Relaxed point defects in ScAu2 (I4/mmm)

Each is one defect in a periodic cell, named by the atoms that it adds and removes. Nearby atoms may have rearranged, and its site needn't be the most stable one. Unless it was free, the lattice is the bulk crystal's, which may come from another functional.

One Sc vacancy (Au32Sc15), relaxed in r2SCAN:
47
Lattice="7.0845 7.0845 0 0 -7.0845 8.7567 14.1691 -14.1691 17.5134" pbc="T T T"
Sc 3.542 3.542 0
Au 3.535 0 2.947
Au 7.085 3.55 2.947
Sc 1.766 -1.766 4.366
Sc 5.319 -1.766 4.391
Sc 5.319 1.766 4.391
Sc 8.85 1.766 4.391
Au 3.542 -3.542 5.812
Au 7.085 0 5.823
Au 1.741 -5.344 7.349
Au 5.321 -5.321 7.328
Au 5.344 -1.741 7.349
Au 8.825 -1.741 7.349
Sc 3.504 -7.085 8.757
Sc 7.085 -7.085 8.757
Sc 7.085 -3.504 8.757
Sc 10.627 -3.542 8.757
Au 5.321 -5.321 10.185
Au 8.848 -5.321 10.185
Au 12.405 -1.764 10.185
Au 8.825 -1.741 10.164
Au 7.085 -7.085 11.706
Au 10.634 -7.085 11.704
Au 10.627 -3.542 11.701
Au 14.169 -3.55 11.704
Sc 8.85 -8.85 13.147
Sc 12.404 -5.319 13.123
Au 7.085 -10.619 14.566
Au 10.627 -10.627 14.569
Au 10.619 -7.085 14.566
Au 14.169 -7.085 14.564
Au 8.848 -12.405 16.085
Au 12.428 -12.428 16.106
Au 12.405 -8.848 16.085
Au 15.933 -8.848 16.085
Sc 10.665 -14.169 17.513
Sc 14.169 -10.665 17.513
Au 12.428 -12.428 18.921
Au 15.91 -12.428 18.921
Au 15.933 -8.848 18.942
Au 19.513 -8.825 18.921
Au 14.169 -14.169 20.447
Au 17.711 -10.627 20.458
Sc 12.404 -15.935 21.88
Sc 15.935 -12.404 21.88
Au 14.169 -17.719 23.323
Au 17.719 -14.169 23.323

One Au vacancy (Au31Sc16), relaxed in r2SCAN:
47
Lattice="7.0845 7.0845 0 0 -7.0845 8.7567 14.1691 -14.1691 17.5134" pbc="T T T"
Sc 3.542 3.542 0
Au 3.512 0 2.942
Au 7.085 3.573 2.942
Sc 5.313 1.772 4.378
Au 3.542 -3.542 5.8
Au 7.085 0 5.807
Au 1.771 -5.314 7.331
Au 5.319 -5.319 7.324
Au 5.314 -1.771 7.331
Au 8.855 -1.771 7.331
Sc 3.539 -7.085 8.758
Sc 7.085 -7.085 8.758
Sc 7.085 -3.539 8.758
Sc 10.627 -3.542 8.757
Au 5.312 -5.312 10.187
Au 8.857 -5.312 10.187
Au 12.396 -1.773 10.187
Au 8.83 -1.745 10.199
Au 7.085 -7.085 11.705
Au 10.657 -7.085 11.698
Au 14.169 -3.573 11.698
Au 10.627 -3.542 11.705
Sc 5.313 -8.857 13.134
Sc 8.857 -8.857 13.134
Sc 8.857 -5.313 13.134
Sc 12.415 -5.33 13.122
Au 14.169 -7.085 14.423
Au 7.085 -10.631 14.56
Au 10.627 -10.627 14.556
Au 10.631 -7.085 14.56
Au 8.85 -12.404 16.08
Au 12.398 -12.398 16.088
Au 12.404 -8.85 16.08
Au 15.934 -8.85 16.08
Sc 10.63 -14.169 17.515
Sc 14.169 -14.169 17.526
Sc 14.169 -10.63 17.515
Au 15.942 -8.857 18.944
Au 12.424 -12.424 18.956
Au 15.915 -12.424 18.956
Au 19.508 -8.83 18.956
Au 17.711 -10.627 20.461
Sc 12.415 -15.923 21.879
Sc 15.923 -15.923 21.879
Sc 15.923 -12.415 21.879
Au 14.169 -17.708 23.317
Au 17.708 -14.169 23.317
